Relaxed structures: F-43m ScPtSb(110) on Fm-3m Mg2Ge(110)

1 cell of ScPtSb(110) on 1 of Mg2Ge(110), with [1-10] along [1-10]; the film is strained by +0.1% and +0.1% in the plane and +0.1% along its normal. The learned potential PET-MAD placed the film on the substrate, for up to three pairs of terminations. DFT then relaxed up to 6 Å on each side of the interface, with the rest of the substrate held and the rest of the film rigid, and the same atoms of each slab alone.

The interface (10 Ge, 20 Mg, 10 Pt, 10 Sb and 10 Sc atoms), relaxed in r2SCAN+rVV10:
60
Lattice="4.4848 0 0 0 6.3425 0 0 0 56" pbc="T T F"
Ge 2.243 3.172 6.592
Mg 0.001 1.714 6.685
Mg 0.001 4.628 6.688
Ge 0 0 8.807
Mg 2.243 1.612 8.839
Mg 2.244 4.731 8.838
Mg 0 1.586 11.105
Ge 2.242 3.171 11.105
Mg 0 4.757 11.105
Ge 0 0 13.348
Mg 2.242 1.586 13.348
Mg 2.242 4.757 13.348
Mg 0 1.586 15.59
Ge 2.242 3.171 15.59
Mg 0 4.757 15.59
Ge 0 0 17.832
Mg 2.242 1.586 17.832
Mg 2.242 4.757 17.832
Mg 0 1.586 20.075
Ge 2.242 3.171 20.075
Mg 0 4.757 20.075
Mg 2.241 1.57 22.311
Mg 2.241 4.731 22.326
Ge 4.483 6.323 22.337
Mg 4.482 1.602 24.53
Ge 2.239 3.138 24.547
Mg 4.482 4.733 24.598
Ge 4.48 6.332 26.821
Mg 2.238 1.616 26.884
Mg 2.238 4.666 26.874
Sc 4.48 1.66 29.105
Pt 2.237 3.172 29.076
Sb 4.48 4.751 29.157
Pt 4.479 0.062 31.34
Sb 2.237 1.657 31.336
Sc 2.237 4.842 31.345
Sc 4.479 1.656 33.573
Pt 2.236 3.241 33.577
Sb 4.479 4.82 33.579
Pt 4.48 0.073 35.812
Sb 2.237 1.656 35.812
Sc 2.236 4.829 35.811
Sc 4.478 1.658 38.053
Pt 2.237 3.244 38.053
Sb 4.479 4.827 38.054
Pt 4.48 0.073 40.296
Sb 2.237 1.656 40.296
Sc 2.236 4.829 40.295
Sc 4.478 1.658 42.537
Pt 2.237 3.244 42.538
Sb 4.479 4.827 42.538
Pt 4.48 0.073 44.78
Sb 2.237 1.656 44.78
Sc 2.236 4.829 44.779
Sc 4.481 1.682 47.034
Pt 2.236 3.257 47.013
Sb 4.479 4.816 47.01
Pt 4.482 0.162 49.078
Sc 2.238 4.912 49.164
Sb 2.236 1.764 49.447

The strained slab of F-43m ScPtSb(110) alone (10 Pt, 10 Sb and 10 Sc atoms), relaxed in r2SCAN+rVV10:
30
Lattice="4.4848 0 0 0 6.3425 0 0 0 33.6" pbc="T T F"
Sb 4.476 4.879 6.54
Sc 4.476 1.675 6.817
Pt 2.234 3.225 6.923
Sc 2.233 4.772 8.937
Pt 4.476 0.043 8.985
Sb 2.233 1.557 8.97
Sc 4.476 1.592 11.203
Pt 2.233 3.162 11.2
Sb 4.476 4.751 11.188
Sb 2.233 1.574 13.431
Sc 2.233 4.747 13.431
Pt 4.477 6.333 13.431
Sc 4.475 1.575 15.673
Pt 2.234 3.162 15.673
Sb 4.476 4.745 15.673
Sb 2.233 1.574 17.916
Sc 2.233 4.747 17.915
Pt 4.477 6.333 17.915
Sc 4.475 1.575 20.157
Pt 2.234 3.162 20.157
Sb 4.476 4.745 20.157
Sb 2.233 1.574 22.4
Sc 2.233 4.747 22.399
Pt 4.477 6.333 22.399
Pt 2.232 3.175 24.633
Sb 4.476 4.733 24.63
Sc 4.477 1.599 24.654
Pt 4.478 0.08 26.698
Sc 2.234 4.829 26.784
Sb 2.232 1.681 27.067
